Relaxed point defects in TeHfO5 (P-1)

Each is one defect in a periodic cell, named by the atoms that it adds and removes. Nearby atoms may have rearranged, and its site needn't be the most stable one. Unless it was free, the lattice is the bulk crystal's, which may come from another functional.

One O vacancy (Hf12O59Te12), relaxed in r2SCAN:
83
Lattice="7.2049 -4.9173 5.366 -2.338 -8.7806 -5.3046 -2.1183 -16.4642 -21.2899" pbc="T T T"
O -2.914 -24.191 -23.277
Te 0.147 -27.353 -22.739
Te -1.529 -22.797 -22.741
O -3.032 -21.781 -21.94
O -1.154 -23.507 -21.081
O -2.817 -18.997 -21.148
Hf -2.753 -20.69 -20.035
O -0.766 -20.638 -19.898
O 0.864 -25.204 -19.792
O 0.917 -22.693 -18.882
O -0.687 -18.161 -18.907
O 2.515 -27.374 -18.752
O 2.684 -24.438 -17.975
O 1.075 -19.947 -17.99
Te 4.127 -23.077 -17.404
O -3.111 -17.373 -17.288
Hf 0.487 -21.922 -17.124
Hf -1.1 -17.444 -17.109
O 1.087 -17.507 -16.668
O 2.706 -22.026 -16.64
O -1.089 -19.188 -16.129
O 2.799 -19.333 -15.769
O -0.888 -16.471 -15.298
O 0.639 -20.955 -15.202
Hf 1.149 -16.463 -14.757
Hf 2.825 -21.029 -14.729
Te -2.511 -15.226 -14.584
O 4.81 -21.034 -14.533
O 0.666 -18.476 -13.894
O -0.927 -13.78 -13.862
O 2.416 -20.247 -12.971
O 0.785 -15.658 -13.008
O -0.829 -11.046 -13.025
O -1.841 -15.888 -12.743
Te 1.223 -19.124 -12.075
Te -0.443 -14.531 -12.141
O 2.535 -17.796 -11.914
Hf 4.476 -17.447 -11.931
O 0.857 -13.191 -11.934
O -1.851 -13.463 -11.298
O 2.916 -14.9 -10.804
O -0.133 -15.316 -10.482
O -1.715 -10.737 -10.468
O 4.566 -16.784 -9.901
Hf -1.694 -12.441 -9.434
O 1.898 -16.977 -9.202
O 0.291 -12.436 -9.164
Te 3.182 -15.631 -9.12
Te 1.575 -11.078 -9.133
O 4.593 -14.247 -8.589
O 0.39 -9.934 -8.256
O 1.982 -14.499 -8.235
O 3.538 -19.077 -8.135
O 3.763 -16.275 -7.306
O 2.145 -11.718 -7.312
Te 5.157 -14.875 -6.751
O -2.036 -9.123 -6.678
Hf 1.495 -13.679 -6.521
Hf -0.043 -9.09 -6.542
O 3.729 -13.818 -5.992
O 2.158 -9.249 -6.012
O -0.039 -10.816 -5.495
O 3.934 -11.089 -5.119
O 1.676 -12.676 -4.621
O 0.055 -8.113 -4.612
Hf 3.872 -12.814 -4.083
Hf 2.252 -8.216 -4.107
O 5.825 -12.837 -3.82
Te -1.36 -7.064 -3.807
O 1.703 -10.221 -3.286
O 0.007 -5.651 -3.251
O 1.802 -7.416 -2.37
O 0.192 -2.841 -2.393
O 3.456 -12.004 -2.342
O 1.828 -4.935 -1.364
O 3.506 -9.505 -1.325
Hf 5.499 -9.481 -1.135
O 3.875 -6.619 -0.189
O 5.492 -11.18 -0.06
O 5.63 -8.429 0.767
Te 4.21 -7.336 1.474
Te 2.619 -2.799 1.47
O 5.635 -5.983 2.057
